Relaxed point defects in MgB12C2 (Imma)

Each is one defect in a periodic cell, named by the atoms that it adds and removes. Nearby atoms may have rearranged, and its site needn't be the most stable one. Unless it was free, the lattice is the bulk crystal's, which may come from another functional.

C in place of one Mg atom (B96C17Mg7, charge -1, atomic moments summing to 0.6 μB), loosely relaxed in r2SCAN:
120
Lattice="-5.603 0 -7.9157 -5.603 0 7.9157 0 9.8023 0" pbc="T T T"
B -5.613 6.542 -7.72
B -5.611 8.166 -7.717
B -5.55 0.919 -6.551
B -5.552 3.986 -6.551
B -6.495 5.494 -6.612
B -6.495 9.213 -6.61
C -5.187 1.717 -5.227
C -5.19 3.186 -5.225
B -7.464 5.431 -5.19
B -7.465 9.272 -5.189
Mg -5.634 7.352 -5.023
B -4.177 0.831 -4.37
C -6.319 2.447 -4.425
B -4.178 4.067 -4.369
B -7.101 1.033 -4.232
B -7.097 3.865 -4.234
B -2.766 1.635 -3.775
B -2.767 3.263 -3.774
B -8.59 1.642 -3.688
B -8.588 3.259 -3.687
B -4.258 5.719 -3.551
B -6.944 5.674 -3.517
B -6.947 9.028 -3.515
B -4.256 8.979 -3.55
C -5.606 6.467 -2.932
C -5.609 8.234 -2.932
B -3.704 0.63 -2.68
B -3.705 4.266 -2.681
B -7.584 0.643 -2.619
B -7.579 4.257 -2.62
B -8.415 5.824 -2.512
B -2.8 5.812 -2.518
B -8.418 8.879 -2.512
B -2.799 8.886 -2.519
B -5.603 5.804 -1.428
B -5.604 8.892 -1.428
B -6.524 0.624 -1.258
B -4.703 0.626 -1.282
B -0.917 0.618 -1.261
B -6.522 4.268 -1.258
B -4.702 4.266 -1.282
B -0.918 4.286 -1.262
Mg -3.018 2.448 -1.151
Mg -8.193 2.45 -1.116
C -8.401 6.494 -1.014
C -2.806 6.485 -1.013
C -8.407 8.205 -1.012
C -2.8 8.217 -1.008
B -7.054 5.732 -0.398
B -4.146 5.722 -0.408
B -1.465 5.735 -0.383
B -9.751 5.753 -0.409
B -9.75 8.955 -0.406
B -7.057 8.962 -0.397
B -4.146 8.973 -0.408
B -1.465 8.973 -0.38
B -5.605 1.632 -0.169
B -5.604 3.259 -0.167
B -5.592 6.537 0.173
B -5.593 8.159 0.174
B -9.721 0.827 0.37
B -7.046 0.815 0.421
B -4.147 0.825 0.413
B -1.457 0.858 0.42
B -1.456 4.046 0.42
B -9.723 4.078 0.368
B -7.045 4.076 0.422
B -4.147 4.066 0.414
C -8.385 1.578 1.013
C -2.81 1.596 1.034
C -8.391 3.321 1.012
C -2.805 3.301 1.036
Mg -8.39 7.35 1.096
Mg -2.842 7.35 1.098
B -10.278 5.529 1.265
B -6.491 5.535 1.283
B -4.686 5.527 1.274
B -10.277 9.178 1.267
B -6.492 9.16 1.284
B -4.686 9.169 1.275
B -5.6 0.912 1.438
B -5.599 3.98 1.437
B -8.361 0.904 2.523
B -8.362 3.993 2.521
B -2.847 0.957 2.563
B -2.845 3.944 2.561
B -9.284 5.528 2.684
B -7.474 5.539 2.697
B -3.694 5.525 2.696
B -9.284 9.171 2.685
B -7.473 9.158 2.698
B -3.696 9.177 2.698
C -5.618 1.579 2.942
C -5.615 3.318 2.946
Mg -5.626 7.35 2.87
B -6.934 0.823 3.558
B -4.317 0.799 3.564
B -6.934 4.074 3.558
B -4.316 4.103 3.565
B -8.398 6.538 3.797
B -2.763 6.526 3.787
B -8.397 8.159 3.8
B -2.765 8.175 3.79
B -6.943 5.741 4.378
B -4.271 5.77 4.371
B -4.273 8.932 4.372
B -6.942 8.955 4.379
C -5.615 6.506 4.991
C -5.612 8.193 4.997
Mg -5.589 2.449 5.082
B -7.489 0.614 5.238
B -7.49 4.282 5.237
B -3.786 0.568 5.256
B -3.784 4.333 5.255
B -5.62 5.839 6.502
B -5.619 8.868 6.502
B -4.724 0.595 6.64
B -4.723 4.309 6.639
B -5.593 1.638 7.708
B -5.594 3.265 7.709

C in place of one B atom (B95C17Mg8, charge -1), loosely relaxed in r2SCAN:
120
Lattice="-5.603 0 -7.9157 -5.603 0 7.9157 0 9.8023 0" pbc="T T T"
B -5.631 6.546 -7.754
B -5.601 8.169 -7.755
B -4.705 5.54 -6.647
B -6.37 9.226 -6.587
C -5.72 0.991 -6.538
B -5.615 3.996 -6.486
B -3.717 5.53 -5.233
B -7.463 9.186 -5.237
C -5.631 1.576 -5.071
Mg -5.489 7.368 -5.08
C -5.615 3.305 -4.997
B -6.959 0.838 -4.39
B -4.276 0.84 -4.385
B -6.957 4.063 -4.377
B -4.266 4.06 -4.37
B -8.409 1.643 -3.801
B -2.806 1.647 -3.788
B -8.415 3.267 -3.794
B -2.806 3.269 -3.788
B -6.95 5.741 -3.554
B -4.264 5.739 -3.551
B -6.938 8.968 -3.554
B -4.253 8.97 -3.554
Mg -5.613 2.457 -2.872
C -5.609 6.491 -2.943
C -5.6 8.218 -2.939
B -9.303 0.619 -2.676
B -7.491 0.636 -2.7
B -3.737 0.644 -2.696
B -1.913 0.646 -2.664
B -7.504 4.273 -2.693
B -3.718 4.278 -2.69
B -1.903 4.281 -2.686
B -8.406 5.82 -2.53
B -2.806 5.828 -2.524
B -8.383 8.879 -2.548
B -2.792 8.897 -2.508
B -5.61 5.824 -1.439
B -5.604 8.892 -1.438
B -6.516 0.635 -1.271
B -4.707 0.637 -1.271
B -10.307 0.658 -1.263
B -10.304 4.285 -1.272
B -6.516 4.275 -1.272
B -4.703 4.28 -1.27
B -0.917 4.271 -1.27
B -0.921 0.662 -1.243
Mg -8.494 2.421 -1.076
Mg -2.799 2.473 -1.095
C -8.383 8.21 -1.064
C -8.406 6.491 -1.036
C -2.811 6.498 -1.021
C -2.8 8.229 -0.999
B -7.065 5.736 -0.42
B -4.152 5.746 -0.411
B -1.466 5.737 -0.418
B -9.761 5.754 -0.413
B -9.725 8.905 -0.416
B -7.067 8.974 -0.42
B -4.146 8.978 -0.407
B -1.439 9.004 -0.384
B -5.619 1.642 -0.163
B -5.613 3.268 -0.164
B -5.612 6.545 0.162
B -5.609 8.172 0.165
B -7.087 0.835 0.414
B -4.155 0.842 0.408
B -1.474 0.904 0.417
B -9.759 4.083 0.415
B -7.073 4.067 0.409
B -4.157 4.077 0.413
B -1.469 4.078 0.414
B -9.793 0.78 0.524
C -8.435 1.587 1.043
C -2.82 1.606 1.02
C -8.415 3.315 1.023
C -2.816 3.329 1.023
Mg -8.349 7.321 1.067
Mg -2.747 7.373 1.092
B -10.086 8.939 1.234
B -6.517 5.532 1.269
B -4.706 5.538 1.269
B -0.92 5.541 1.271
B -6.518 9.179 1.276
B -4.705 9.183 1.27
B -5.615 0.923 1.439
B -5.613 3.99 1.436
B -8.415 0.921 2.538
B -2.802 0.923 2.516
B -8.416 3.988 2.521
B -2.811 3.99 2.521
B -7.504 5.533 2.687
B -3.712 5.536 2.685
B -1.9 5.532 2.681
B -9.284 9.167 2.684
B -7.484 9.184 2.71
B -3.698 9.179 2.676
C -5.604 1.591 2.942
C -5.609 3.324 2.938
Mg -5.599 7.373 2.878
B -4.257 0.837 3.546
B -6.954 4.073 3.547
B -4.265 4.073 3.546
B -6.947 0.839 3.567
B -8.41 6.547 3.79
B -2.799 6.543 3.785
B -8.391 8.174 3.816
B -2.782 8.167 3.773
B -6.951 5.742 4.365
B -4.263 5.741 4.366
B -6.936 8.977 4.387
B -4.243 8.971 4.366
C -5.605 6.496 4.977
C -5.592 8.222 4.985
Mg -5.63 2.446 5.06
B -3.716 4.279 5.231
B -5.612 5.829 6.481
B -5.568 8.889 6.494
B -5.602 1.661 7.773
B -5.608 3.28 7.759

C in place of one B atom (B95C17Mg8, charge -3), loosely relaxed in r2SCAN:
120
Lattice="-5.603 0 -7.9157 -5.603 0 7.9157 0 9.8023 0" pbc="T T T"
B -5.599 6.533 -7.742
B -5.602 8.159 -7.737
B -6.503 5.529 -6.631
B -6.505 9.168 -6.635
B -5.585 0.909 -6.461
B -5.595 3.974 -6.466
B -7.496 5.516 -5.223
B -3.701 5.525 -5.225
B -7.501 9.167 -5.227
B -3.704 9.182 -5.197
C -5.599 3.304 -4.955
Mg -5.589 7.39 -5.014
C -5.596 1.578 -4.946
B -6.943 4.048 -4.351
B -4.254 4.059 -4.352
B -6.953 0.823 -4.346
B -4.246 0.827 -4.311
B -8.416 1.619 -3.775
B -2.772 1.628 -3.787
B -8.404 3.246 -3.777
B -2.796 3.255 -3.777
B -6.946 5.722 -3.544
B -4.255 5.734 -3.55
B -6.961 8.95 -3.547
B -4.267 8.983 -3.492
C -5.604 6.476 -2.936
C -5.624 8.21 -2.922
B -7.534 0.585 -2.682
Mg -5.449 2.327 -2.689
B -7.501 4.263 -2.678
B -3.713 4.283 -2.676
B -3.646 0.64 -2.582
B -8.407 5.806 -2.522
B -2.798 5.815 -2.527
B -8.432 8.857 -2.54
B -2.793 8.883 -2.509
B -5.602 5.819 -1.425
B -5.655 8.875 -1.408
B -10.286 0.613 -1.263
B -6.632 0.566 -1.266
B -0.894 0.619 -1.264
C -4.12 1.377 -1.284
B -10.292 4.261 -1.267
B -6.508 4.271 -1.269
B -4.697 4.28 -1.275
Mg -8.233 2.341 -1.085
Mg -2.535 2.582 -1.049
C -8.417 6.471 -1.019
C -2.789 6.466 -1.025
C -8.44 8.184 -1.032
C -2.787 8.188 -1.023
B -5.53 1.612 -0.421
B -9.746 5.722 -0.404
B -7.061 5.724 -0.409
B -4.15 5.718 -0.415
B -1.453 5.73 -0.402
B -7.089 8.931 -0.418
B -4.162 8.891 -0.429
B -9.749 8.954 -0.406
B -1.457 8.959 -0.406
B -5.627 3.239 -0.18
B -4.013 0.841 0.248
B -5.607 6.525 0.18
B -5.616 8.141 0.176
B -9.73 0.823 0.42
B -7.05 0.807 0.393
B -1.444 0.832 0.436
B -4.155 4.035 0.407
B -9.741 4.055 0.415
B -7.057 4.052 0.416
B -1.443 4.073 0.438
C -8.401 1.583 1.04
C -8.407 3.303 1.027
C -2.791 3.297 1.043
C -2.755 1.58 1.074
Mg -8.302 7.395 1.091
Mg -2.907 7.405 1.066
B -4.645 9.201 1.191
B -5.567 0.94 1.31
B -10.293 5.523 1.276
B -6.514 5.513 1.27
B -4.696 5.502 1.265
B -6.519 9.138 1.26
B -10.29 9.168 1.286
B -5.608 3.956 1.423
B -8.393 0.919 2.543
B -2.785 0.919 2.533
B -8.401 3.976 2.53
B -2.793 3.972 2.531
B -7.494 5.525 2.682
B -3.707 5.513 2.684
B -7.492 9.178 2.68
B -3.717 9.187 2.653
Mg -5.625 7.398 2.809
C -5.591 1.578 2.874
C -5.601 3.303 2.931
B -6.925 0.828 3.515
B -4.268 0.826 3.517
B -6.943 4.057 3.547
B -4.257 4.057 3.548
B -8.396 6.543 3.785
B -2.804 6.527 3.783
B -8.401 8.168 3.805
B -2.811 8.151 3.767
B -4.272 8.95 4.337
B -6.944 5.73 4.366
B -4.259 5.727 4.363
B -6.945 8.963 4.363
Mg -5.531 2.386 5.006
C -5.601 6.479 4.976
C -5.604 8.204 4.977
B -7.454 0.614 5.209
B -3.737 0.604 5.207
B -7.492 4.278 5.223
B -3.708 4.263 5.234
B -5.597 5.812 6.485
B -5.601 8.876 6.486
B -6.489 4.279 6.648
B -5.589 1.626 7.757
B -5.595 3.255 7.758

C in place of one B atom (B95C17Mg8, charge -2, atomic moments summing to 0.5 μB), loosely relaxed in r2SCAN:
120
Lattice="-5.603 0 -7.9157 -5.603 0 7.9157 0 9.8023 0" pbc="T T T"
B -5.596 6.536 -7.744
B -5.606 8.163 -7.736
B -6.5 5.53 -6.635
B -6.509 9.173 -6.633
B -5.584 0.913 -6.455
B -5.591 3.975 -6.469
B -7.49 5.522 -5.225
B -7.502 9.174 -5.225
B -3.705 9.179 -5.199
C -5.595 3.304 -4.956
Mg -5.606 7.37 -5.029
C -5.593 1.58 -4.939
B -6.938 4.054 -4.355
B -4.25 4.052 -4.358
B -6.951 0.821 -4.341
B -4.251 0.83 -4.304
B -8.414 1.627 -3.766
B -2.77 1.629 -3.769
B -8.398 3.252 -3.78
B -2.786 3.254 -3.78
B -4.251 5.724 -3.555
B -6.969 8.951 -3.556
B -6.943 5.726 -3.549
B -4.263 8.967 -3.51
C -5.599 6.472 -2.948
C -5.629 8.206 -2.938
B -7.544 0.594 -2.682
Mg -5.541 2.297 -2.699
B -7.497 4.265 -2.68
B -3.7 4.27 -2.684
B -3.63 0.609 -2.594
B -8.403 5.809 -2.526
B -2.794 5.816 -2.529
B -8.431 8.857 -2.537
B -2.773 8.87 -2.535
B -5.74 8.869 -1.455
B -5.595 5.815 -1.441
B -10.286 0.616 -1.259
B -6.666 0.567 -1.267
B -0.895 0.627 -1.258
B -10.292 4.264 -1.269
B -6.505 4.267 -1.276
B -4.683 4.265 -1.279
C -4.126 0.992 -1.145
Mg -8.3 2.366 -1.094
Mg -2.624 2.503 -1.045
C -8.412 6.472 -1.024
C -2.793 6.489 -1.028
C -8.445 8.178 -1.027
C -2.792 8.228 -1.038
B -4.159 9.068 -0.528
B -5.536 1.575 -0.37
B -9.742 5.721 -0.409
B -7.048 5.733 -0.422
B -4.14 5.722 -0.425
B -1.452 5.741 -0.405
B -7.102 8.912 -0.406
B -9.752 8.956 -0.402
B -1.459 8.973 -0.405
B -5.599 3.223 -0.2
B -5.578 6.547 0.148
B -5.588 8.185 0.112
B -9.73 0.828 0.424
B -7.057 0.814 0.384
B -1.44 0.839 0.448
B -4.006 0.9 0.405
B -7.044 4.049 0.405
B -4.141 4.037 0.406
B -9.738 4.057 0.413
B -1.442 4.076 0.43
C -8.398 1.589 1.046
C -8.398 3.306 1.023
C -2.779 3.311 1.044
C -2.734 1.616 1.117
Mg -8.362 7.368 1.094
Mg -2.904 7.413 1.059
B -6.522 9.156 1.246
B -4.662 9.2 1.215
B -10.29 5.523 1.273
B -6.498 5.529 1.258
B -4.686 5.516 1.259
B -10.292 9.17 1.288
B -5.569 0.935 1.351
B -5.592 3.958 1.416
B -8.393 0.921 2.549
B -8.393 3.976 2.523
B -2.789 3.981 2.531
B -2.779 0.933 2.563
B -9.299 5.519 2.687
B -7.483 5.519 2.678
B -3.701 5.519 2.678
B -7.483 9.177 2.679
B -3.71 9.191 2.655
Mg -5.584 7.389 2.81
C -5.593 1.585 2.888
C -5.593 3.307 2.926
B -6.922 0.828 3.525
B -4.265 0.836 3.528
B -6.935 4.059 3.544
B -4.251 4.058 3.545
B -8.394 6.536 3.78
B -2.803 6.531 3.782
B -8.394 8.161 3.788
B -2.817 8.155 3.77
B -4.269 8.956 4.346
B -6.938 5.733 4.36
B -4.255 5.729 4.361
B -6.931 8.957 4.353
Mg -5.555 2.416 5.018
C -5.599 6.482 4.973
C -5.6 8.204 4.978
B -7.442 0.611 5.209
B -3.743 0.609 5.21
B -7.487 4.276 5.225
B -3.707 4.267 5.229
B -5.596 5.816 6.482
B -5.601 8.881 6.487
B -6.497 4.277 6.65
B -5.588 1.632 7.761
B -5.594 3.259 7.757

C in place of one B atom (B191C33Mg16, charge +1), relaxed in r2SCAN:
240
Lattice="0 -9.8023 7.9157 0 9.8023 7.9157 -11.206 0 7.9157" pbc="T T T"
B -0.905 -0.641 1.271
B 0 0.909 1.431
B -1.895 -0.625 2.692
Mg 0.001 -2.455 2.868
C 0 1.588 2.924
C -0.001 3.315 2.923
B -1.34 0.839 3.543
B -2.796 -1.632 3.801
B -2.804 1.642 4.118
B -1.339 -4.065 4.368
B -4.26 -0.829 4.372
B -1.338 -0.822 4.376
C 0 -3.306 4.982
C 0 -1.577 4.985
Mg -0.002 2.482 4.972
B -3.707 0.635 5.229
B -1.894 0.652 5.229
B -1.902 4.262 5.221
B -2.799 -3.979 5.392
B -2.796 -0.907 5.401
B 0 -3.979 6.48
B -5.603 -0.919 6.478
B -0.001 -0.916 6.483
B 0 5.773 6.475
B -0.905 -5.527 6.645
B -6.511 0.627 6.645
B -4.703 0.63 6.645
B -0.909 4.209 6.641
B -0.897 0.636 6.653
Mg -2.917 2.48 6.802
C -2.797 -3.308 6.894
C -2.799 -1.579 6.9
B -4.143 -4.066 7.502
B -1.459 -4.066 7.505
B -7.063 -0.837 7.504
B -4.143 -0.83 7.506
B -1.456 -0.832 7.506
B -1.457 5.696 7.499
B 0 -8.172 7.749
B -0.001 -6.543 7.748
B -5.606 3.263 7.75
B -5.604 1.638 7.753
C 0 1.588 7.782
B -0.001 3.174 7.772
B -5.604 -3.264 8.077
B 0 -3.26 8.083
B -5.602 -1.639 8.079
B 0 -1.632 8.082
B 0 6.506 8.072
B 0 8.14 8.079
B -1.46 -8.98 8.325
B -4.142 -5.734 8.325
B -1.46 -5.736 8.324
B -9.746 0.823 8.325
B -7.064 0.833 8.328
B -4.141 0.828 8.326
B -1.462 0.837 8.329
B -1.463 4.026 8.328
B -7.064 4.069 8.325
B -4.148 4.069 8.327
C -2.798 -8.217 8.935
C -2.803 -6.491 8.933
C -8.407 1.586 8.935
C -2.79 1.595 8.932
C -8.404 3.312 8.933
C -2.807 3.303 8.939
Mg -8.405 -2.456 9.001
Mg -2.83 -2.473 9.011
Mg -2.802 7.347 9.001
B -6.508 -4.273 9.184
B -4.699 -4.273 9.184
B -0.906 -4.273 9.186
B -10.302 -0.641 9.187
B -6.508 -0.63 9.187
B -4.699 -0.629 9.187
B -0.903 -0.624 9.185
B -6.505 5.529 9.184
B -4.697 5.529 9.184
B -0.901 5.496 9.177
B -0.001 -5.819 9.345
B -5.603 -5.82 9.351
B -5.601 0.919 9.353
B 0.001 0.917 9.361
B -5.603 3.982 9.351
B 0 3.951 9.357
B -2.801 -8.882 10.436
B -2.805 -5.821 10.431
B -8.405 0.921 10.436
B -2.8 0.915 10.438
B -8.402 3.981 10.431
B -2.803 3.981 10.439
B -9.313 -4.278 10.598
B -7.503 -4.271 10.601
B -3.707 -4.274 10.602
B -1.898 -4.275 10.603
B -9.313 -0.624 10.607
B -7.504 -0.626 10.606
B -3.706 -0.631 10.601
B -1.896 -0.631 10.599
B -7.499 5.528 10.602
B -3.704 5.531 10.6
B -1.893 5.524 10.599
B -3.704 9.176 10.607
C -5.606 -6.489 10.849
Mg -5.608 -2.453 10.784
Mg 0.001 -2.48 10.801
C 0 1.592 10.844
C -5.601 3.313 10.849
Mg -5.597 7.349 10.784
C -5.605 -8.214 10.852
C -5.601 1.588 10.852
C -0.001 3.306 10.859
B -4.262 -8.967 11.462
B -6.947 -5.733 11.461
B -4.266 -5.735 11.457
B -1.347 -5.736 11.454
B -9.866 0.84 11.459
B -6.944 0.834 11.462
B -4.26 0.831 11.46
B -1.341 0.828 11.461
B -9.86 4.066 11.454
B -6.941 4.067 11.457
B -4.26 4.07 11.46
B -1.342 4.066 11.464
B -8.409 -3.259 11.707
B -2.801 -3.267 11.71
B -8.411 -1.632 11.717
B -2.801 -1.643 11.705
B -8.406 6.535 11.71
B -2.797 6.543 11.707
B -8.406 -6.54 12.038
B -2.807 -6.539 12.028
B -8.401 1.642 12.033
B -2.798 1.636 12.037
B -8.399 3.263 12.028
B -2.8 3.262 12.038
B -9.866 -4.065 12.283
B -6.947 -4.066 12.282
B -4.263 -4.069 12.283
B -1.343 -4.078 12.285
B -9.868 -0.821 12.292
B -6.946 -0.83 12.287
B -4.261 -0.836 12.282
B -1.34 -0.844 12.283
B -9.863 5.724 12.285
B -6.943 5.734 12.283
B -4.259 5.736 12.282
B -6.945 8.966 12.282
C -5.604 -3.312 12.892
C 0 -3.334 12.899
C -5.605 -1.588 12.894
C 0 -1.602 12.895
C -5.601 6.49 12.892
C -5.601 8.214 12.894
Mg -5.633 -7.349 12.952
Mg -5.575 2.453 12.952
Mg -0.001 2.453 12.981
B -7.503 -9.178 13.142
B -9.31 -5.527 13.144
B -7.502 -5.527 13.143
B -3.711 -5.531 13.135
B -7.497 0.635 13.145
B -3.701 0.624 13.142
B -1.891 0.621 13.142
B -9.311 0.653 13.145
B -9.304 4.261 13.136
B -7.495 4.272 13.136
B -3.704 4.275 13.142
B -1.896 4.275 13.144
B -8.406 -3.979 13.307
B -2.8 -3.99 13.309
B -8.41 -0.907 13.316
B -2.801 -0.927 13.307
B -8.406 5.812 13.309
B -8.406 8.876 13.307
B -5.603 -3.981 14.392
B -5.605 -0.919 14.393
B -0.001 -0.936 14.397
B -5.602 5.821 14.392
B -10.303 -5.528 14.56
B -6.512 -5.528 14.559
B -4.705 -5.528 14.557
B -10.308 0.636 14.569
B -6.503 0.63 14.56
B -4.696 0.627 14.561
B -0.904 0.614 14.561
B -10.299 4.209 14.556
B -6.502 4.274 14.557
B -4.695 4.274 14.559
Mg -8.409 -7.354 14.744
Mg -2.797 2.449 14.744
Mg -8.289 2.48 14.718
C -8.409 -3.308 14.81
C -2.796 -3.331 14.811
C -8.408 -1.579 14.815
C -2.802 -1.598 14.809
C -8.41 6.471 14.811
C -8.405 8.204 14.809
B -9.747 -4.067 15.42
B -7.063 -4.065 15.418
B -4.143 -4.071 15.418
B -9.75 -0.832 15.422
B -7.064 -0.829 15.422
B -4.144 -0.837 15.42
B -1.46 -0.848 15.42
B -9.749 5.695 15.415
B -7.063 5.732 15.418
B -9.747 8.954 15.42
B -5.602 1.638 15.668
B -5.6 3.263 15.665
B -5.601 -3.264 15.993
B -5.605 -1.639 15.994
B -9.746 -5.736 16.24
B -9.743 0.837 16.245
B -7.064 0.829 16.241
B -4.142 0.833 16.243
B -9.743 4.025 16.243
B -7.058 4.07 16.243
C -8.415 1.596 16.848
Mg -8.377 -2.473 16.927
C -8.399 3.304 16.854
B -10.3 -4.273 17.101
B -10.303 -0.624 17.101
B -6.508 -0.629 17.102
B -4.698 -0.629 17.104
B -10.304 5.496 17.093
B -5.604 0.919 17.269
B -8.406 0.915 18.353
B -8.404 3.981 18.355
B -9.308 -4.276 18.518
B -9.312 -0.631 18.515
B -7.501 -0.631 18.516
B -9.865 0.828 19.377
B -6.946 0.83 19.375
B -9.865 4.066 19.38
B -8.406 -1.643 19.621
B -8.408 1.636 19.952
B -9.866 -0.843 20.199
B -9.314 0.622 21.058
B -10.302 0.615 22.477

One Mg vacancy (B192C32Mg15, charge -2), relaxed in r2SCAN:
239
Lattice="0 -9.8023 7.9157 0 9.8023 7.9157 -11.206 0 7.9157" pbc="T T T"
B -0.903 -0.619 1.265
B 0.001 0.937 1.439
B -1.891 -0.618 2.689
Mg 0.001 -2.417 2.872
C 0.001 1.605 2.925
C -0.001 3.295 2.925
B -1.311 0.86 3.559
B -2.799 -1.638 3.791
B -2.783 1.637 4.13
B -1.343 -4.069 4.368
B -4.257 -0.834 4.363
B -1.339 -0.822 4.37
C 0.001 -3.316 4.975
C -0.001 -1.591 4.982
B -3.7 0.624 5.227
B -1.888 0.623 5.235
B -1.889 4.279 5.235
B -2.801 -3.985 5.393
B -2.802 -0.915 5.389
B 0 -3.987 6.475
B -5.602 -0.917 6.478
B -0.001 -0.92 6.484
B 0 5.82 6.484
B -0.906 -5.532 6.64
B -6.504 0.629 6.643
B -4.693 0.629 6.642
B -0.902 0.618 6.638
B -0.902 4.282 6.639
Mg -2.551 2.451 6.746
C -2.803 -3.318 6.894
C -2.802 -1.592 6.894
B -4.146 -4.07 7.504
B -1.459 -4.073 7.501
B -7.06 -0.831 7.503
B -4.142 -0.833 7.503
B -1.456 -0.835 7.51
B -1.455 5.736 7.51
B 0 -8.163 7.743
B -0.001 -6.54 7.742
B -5.599 1.638 7.749
B 0 1.635 7.742
B -5.6 3.263 7.748
B 0 3.266 7.742
B -5.604 -3.264 8.078
B 0 -3.272 8.076
B -5.602 -1.638 8.078
B 0 -1.649 8.087
B 0 6.549 8.087
B 0 8.172 8.075
B -1.457 -8.966 8.322
B -4.146 -5.736 8.325
B -1.457 -5.737 8.323
B -9.749 0.836 8.322
B -7.059 0.834 8.326
B -4.138 0.839 8.318
B -1.453 0.82 8.326
B -7.06 4.068 8.326
B -4.138 4.062 8.318
B -1.454 4.081 8.326
C -2.801 -8.215 8.933
C -2.802 -6.488 8.934
C -8.404 1.587 8.934
C -2.799 1.588 8.929
C -8.404 3.314 8.933
C -2.8 3.314 8.929
Mg -2.782 -2.457 9.005
Mg -8.425 -2.444 9.005
Mg -2.782 7.358 9.005
B -6.508 -4.275 9.184
B -4.696 -4.273 9.184
B -0.902 -4.283 9.181
B -10.303 -0.619 9.181
B -6.509 -0.629 9.184
B -4.697 -0.626 9.183
B -0.901 -0.641 9.194
B -6.508 5.529 9.185
B -4.696 5.527 9.183
B -0.901 5.541 9.195
B -5.604 -5.82 9.349
B -5.601 0.918 9.349
B 0.001 0.913 9.346
B -5.602 3.983 9.349
B 0 3.987 9.346
B 0 -5.839 9.355
B -2.789 -8.884 10.443
B -2.789 -5.819 10.444
B -8.417 0.918 10.443
B -2.802 0.92 10.433
B -8.418 3.983 10.444
B -2.802 3.982 10.433
B -9.308 -4.273 10.605
B -7.5 -4.274 10.603
B -3.704 -4.271 10.602
B -1.89 -4.281 10.606
B -9.317 -0.619 10.605
B -7.503 -0.63 10.601
B -3.707 -0.627 10.603
B -1.899 -0.628 10.604
B -7.503 5.531 10.602
B -3.706 5.529 10.603
B -1.898 5.531 10.605
B -3.704 9.173 10.601
Mg -5.602 -2.45 10.785
Mg 0 -2.484 10.788
Mg -5.602 7.352 10.785
C -5.6 -8.216 10.852
C -5.6 -6.488 10.852
C -5.606 1.587 10.852
C 0 1.586 10.854
C -5.606 3.315 10.852
C -0.001 3.315 10.854
B -4.248 -8.968 11.462
B -1.311 -5.76 11.475
B -6.942 -5.736 11.462
B -4.248 -5.735 11.462
B -6.958 0.833 11.462
B -4.264 0.835 11.463
B -1.344 0.833 11.46
B -9.895 0.859 11.475
B -9.896 4.041 11.475
B -6.958 4.067 11.462
B -4.264 4.067 11.462
B -1.345 4.068 11.46
B -8.405 -3.264 11.71
B -2.799 -3.262 11.707
B -8.408 -1.638 11.707
B -2.802 -1.637 11.709
B -8.408 6.54 11.707
B -2.801 6.539 11.71
B -8.402 -6.54 12.034
B -2.784 -6.538 12.045
B -8.422 1.637 12.045
B -2.804 1.638 12.035
B -8.422 3.263 12.045
B -2.804 3.263 12.034
B -9.863 -4.07 12.283
B -6.944 -4.067 12.284
B -4.257 -4.066 12.279
B -1.338 -4.078 12.286
B -9.868 -0.823 12.286
B -6.949 -0.836 12.278
B -4.262 -0.833 12.285
B -1.343 -0.831 12.283
B -9.867 5.723 12.286
B -6.949 5.736 12.279
B -4.261 5.735 12.285
B -6.944 8.967 12.284
C -5.6 -3.314 12.893
C 0.001 -3.31 12.898
C -5.606 -1.587 12.892
C -0.001 -1.585 12.89
C -5.606 6.489 12.892
C -5.6 8.215 12.892
Mg -5.526 -7.352 12.971
Mg -5.68 2.45 12.971
Mg -0.001 2.45 12.964
B -7.496 -9.173 13.143
B -9.307 -5.532 13.14
B -7.497 -5.531 13.143
B -3.7 -5.524 13.142
B -7.505 0.623 13.142
B -3.708 0.63 13.143
B -1.898 0.63 13.14
B -7.506 4.278 13.142
B -3.709 4.271 13.142
B -1.899 4.271 13.14
B -9.317 0.623 13.151
B -9.317 4.277 13.151
B -8.404 -3.986 13.308
B -2.801 -3.985 13.305
B -8.405 -0.916 13.304
B -2.802 -0.916 13.308
B -8.404 5.816 13.304
B -8.405 8.886 13.308
B -5.601 -3.984 14.394
B -5.605 -0.917 14.394
B -0.001 -0.914 14.39
B -5.605 5.818 14.394
B -10.301 -5.533 14.555
B -6.505 -5.53 14.559
B -4.694 -5.529 14.557
B -10.304 0.619 14.554
B -6.513 0.628 14.557
B -4.702 0.629 14.559
B -0.905 0.631 14.555
B -10.305 4.282 14.554
B -6.514 4.273 14.557
B -4.703 4.272 14.559
Mg -8.398 -7.352 14.749
Mg -8.653 2.451 14.662
Mg -2.807 2.451 14.749
C -8.402 -3.318 14.81
C -2.801 -3.309 14.81
C -8.405 -1.592 14.81
C -2.804 -1.583 14.809
C -8.405 6.493 14.81
C -8.403 8.219 14.81
B -9.747 -4.074 15.416
B -7.06 -4.07 15.42
B -4.141 -4.069 15.418
B -9.751 -0.836 15.425
B -7.065 -0.833 15.418
B -4.146 -0.831 15.419
B -1.459 -0.828 15.416
B -9.75 5.735 15.425
B -7.065 5.734 15.419
B -9.748 8.974 15.416
B -5.607 1.638 15.665
B -5.607 3.263 15.664
B -5.602 -3.264 15.994
B -5.604 -1.638 15.993
B -9.749 -5.738 16.238
B -9.752 0.82 16.242
B -7.068 0.839 16.234
B -4.146 0.834 16.241
B -9.752 4.081 16.242
B -7.068 4.062 16.234
C -8.406 1.587 16.845
C -8.406 3.313 16.844
Mg -8.425 -2.458 16.921
B -10.303 -4.283 17.097
B -10.305 -0.64 17.11
B -6.509 -0.627 17.099
B -4.697 -0.628 17.1
B -10.304 5.541 17.11
B -5.603 0.918 17.265
B -8.404 0.919 18.349
B -8.405 3.981 18.349
B -9.316 -4.283 18.521
B -9.308 -0.629 18.52
B -7.5 -0.627 18.518
B -9.861 0.833 19.376
B -6.942 0.834 19.378
B -9.862 4.068 19.376
B -8.405 -1.638 19.625
B -8.401 1.638 19.95
B -9.863 -0.831 20.199
B -9.306 0.63 21.056
B -10.3 0.631 22.472
